Relaxed surfaces of Hf5ZrS8 (Pm)

Miller indices refer to the conventional cell with roughly a = 6.0 Å, b = 3.5 Å, c = 12.8 Å, beta = 90.1°. A slab's termination, or an adsorbate's site, needn't be the most stable one. Unless it was free, the lattice is the bulk crystal's, which may come from another functional.

A (10-1) slab (10 Hf, 16 S and 2 Zr atoms), relaxed in RPBE with the first 10 atoms held:
28
Lattice="3.5021 0 0 0 14.4972 0 0 0 25.4419" pbc="T T F"
S 0 12.178 10.959
Hf 1.751 10.299 11.232
Zr 0 2.949 11.435
S 1.751 0.948 11.621
S 1.751 7.949 12.376
S 1.751 3.965 13.066
S 1.751 10.924 13.806
Hf 0 8.952 13.99
Hf 1.751 1.61 14.185
S 0 14.224 14.438
S 1.751 6.318 7.554
S 1.751 13.5 8.181
Hf 0 11.61 8.613
S 0 2.429 8.752
Hf 1.751 4.298 8.933
S 0 9.215 9.512
Hf 1.751 7.275 9.795
Hf 0 0.024 9.851
S 0 5.397 10.47
S 0 6.523 14.942
Hf 1.751 4.632 15.622
Hf 0 11.906 15.569
S 0 2.697 15.893
Hf 1.751 7.611 16.485
S 0 9.482 16.635
Zr 0 0.296 16.831
S 1.751 12.873 17.226
S 1.751 5.594 17.865

A (10-1) slab (10 Hf, 16 S and 2 Zr atoms), relaxed in RPBE with the first 14 atoms held:
28
Lattice="3.5021 0 0 0 14.4972 0 0 0 25.4419" pbc="T T F"
S 1.751 6.318 6.304
S 1.751 13.5 6.931
Hf 0 11.61 7.363
S 0 2.429 7.502
Hf 1.751 4.298 7.683
S 0 9.215 8.262
Hf 1.751 7.275 8.545
Hf 0 0.024 8.601
S 0 5.397 9.22
S 0 12.178 9.709
Hf 1.751 10.299 9.982
Zr 0 2.949 10.185
S 1.751 0.948 10.371
S 1.751 7.949 11.126
S 1.751 3.884 11.893
S 1.751 10.927 12.594
Hf 0 8.927 12.709
Hf 1.751 1.525 12.951
S 0 14.096 13.065
S 0 6.474 13.682
Hf 0 11.84 14.325
Hf 1.751 4.571 14.402
S 0 2.629 14.659
Hf 1.751 7.562 15.221
S 0 9.424 15.375
Zr 0 0.197 15.486
S 1.751 12.819 15.975
S 1.751 5.569 16.63

A (10-1) slab (10 Hf, 16 S and 2 Zr atoms), relaxed in RPBE with the first 14 atoms held:
28
Lattice="3.5021 0 0 0 14.4972 0 0 0 25.4419" pbc="T T F"
S 1.751 5.594 6.327
S 1.751 12.873 6.966
Zr 0 0.296 7.361
S 0 9.482 7.557
Hf 1.751 7.611 7.707
S 0 2.697 8.299
Hf 1.751 4.632 8.57
Hf 0 11.906 8.623
S 0 6.523 9.25
S 0 14.224 9.754
Hf 1.751 1.61 10.007
Hf 0 8.952 10.202
S 1.751 10.924 10.386
S 1.751 3.965 11.126
S 1.751 8.021 11.897
S 1.751 0.966 12.614
Zr 0 2.988 12.741
Hf 1.751 10.381 12.965
S 0 12.342 13.034
S 0 5.449 13.722
Hf 0 0.101 14.336
Hf 1.751 7.335 14.428
S 0 9.275 14.7
Hf 1.751 4.35 15.253
S 0 2.487 15.441
Hf 0 11.716 15.397
S 1.751 13.533 15.975
S 1.751 6.346 16.659

A (10-1) slab with H added as an adsorbate (1 H, 20 Hf, 32 S and 4 Zr atoms), relaxed in RPBE with the first 28 atoms held:
57
Lattice="7.0042 0 0 0 14.4972 0 0 0 25.4419" pbc="T T F"
S 1.751 5.594 6.327
S 5.253 5.594 6.327
S 1.751 12.873 6.966
S 5.253 12.873 6.966
Zr 0 0.296 7.361
Zr 3.502 0.296 7.361
S 0 9.482 7.557
S 3.502 9.482 7.557
Hf 1.751 7.611 7.707
Hf 5.253 7.611 7.707
S 0 2.697 8.299
S 3.502 2.697 8.299
Hf 1.751 4.632 8.57
Hf 5.253 4.632 8.57
Hf 0 11.906 8.623
Hf 3.502 11.906 8.623
S 0 6.523 9.25
S 3.502 6.523 9.25
S 0 14.224 9.754
S 3.502 14.224 9.754
Hf 1.751 1.61 10.007
Hf 5.253 1.61 10.007
Hf 0 8.952 10.202
Hf 3.502 8.952 10.202
S 1.751 10.924 10.386
S 5.253 10.924 10.386
S 1.751 3.965 11.126
S 5.253 3.965 11.126
S 1.751 8.021 11.897
S 5.253 8.026 11.892
S 1.751 0.946 12.622
S 5.253 0.968 12.599
Zr 0 2.986 12.733
Zr 3.503 2.986 12.733
Hf 1.751 10.393 12.956
Hf 5.253 10.38 12.977
S 0.005 12.302 13.111
S 3.497 12.302 13.111
S 0.001 5.45 13.713
S 3.501 5.45 13.713
Hf 3.551 0.085 14.329
Hf 6.956 0.085 14.329
Hf 1.751 7.326 14.426
Hf 5.253 7.337 14.417
S 0.004 9.279 14.681
S 3.499 9.279 14.681
Hf 1.751 4.331 15.246
Hf 5.253 4.35 15.25
S 3.514 2.483 15.433
S 6.992 2.483 15.433
Hf 0.171 11.691 15.519
Hf 3.331 11.691 15.519
S 5.253 13.437 15.985
S 1.751 13.699 15.968
H 1.751 10.924 16.533
S 5.253 6.357 16.647
S 1.751 6.324 16.653

A (10-1) slab with H added as an adsorbate (1 H, 20 Hf, 32 S and 4 Zr atoms), relaxed in RPBE with the first 28 atoms held:
57
Lattice="7.0042 0 0 0 14.4972 0 0 0 25.4419" pbc="T T F"
S 1.751 6.318 6.304
S 5.253 6.318 6.304
S 1.751 13.5 6.931
S 5.253 13.5 6.931
Hf 0 11.61 7.363
Hf 3.502 11.61 7.363
S 0 2.429 7.502
S 3.502 2.429 7.502
Hf 1.751 4.298 7.683
Hf 5.253 4.298 7.683
S 0 9.215 8.262
S 3.502 9.215 8.262
Hf 1.751 7.275 8.545
Hf 5.253 7.275 8.545
Hf 0 0.024 8.601
Hf 3.502 0.024 8.601
S 0 5.397 9.22
S 3.502 5.397 9.22
S 0 12.178 9.709
S 3.502 12.178 9.709
Hf 1.751 10.299 9.982
Hf 5.253 10.299 9.982
Zr 0 2.949 10.185
Zr 3.502 2.949 10.185
S 1.751 0.948 10.371
S 5.253 0.948 10.371
S 1.751 7.949 11.126
S 5.253 7.949 11.126
S 1.751 3.886 11.891
S 5.253 3.881 11.89
S 1.751 10.939 12.595
S 5.253 10.921 12.584
Hf 0 8.928 12.704
Hf 3.502 8.928 12.704
Hf 1.751 1.522 12.951
Hf 5.253 1.533 12.968
S 0.007 14.122 13.115
S 3.496 14.122 13.115
S 3.503 6.476 13.676
S 7.003 6.476 13.676
Hf 3.54 11.848 14.313
Hf 6.966 11.848 14.313
Hf 1.751 4.586 14.397
Hf 5.253 4.575 14.394
S 0.005 2.638 14.658
S 3.497 2.638 14.658
Hf 1.751 7.582 15.213
Hf 5.253 7.566 15.218
S 3.511 9.431 15.368
S 6.995 9.431 15.368
Zr 0.146 0.217 15.568
Zr 3.356 0.217 15.568
S 1.751 12.682 15.958
S 5.253 12.885 15.979
H 1.751 0.999 16.558
S 1.751 5.595 16.623
S 5.253 5.566 16.621
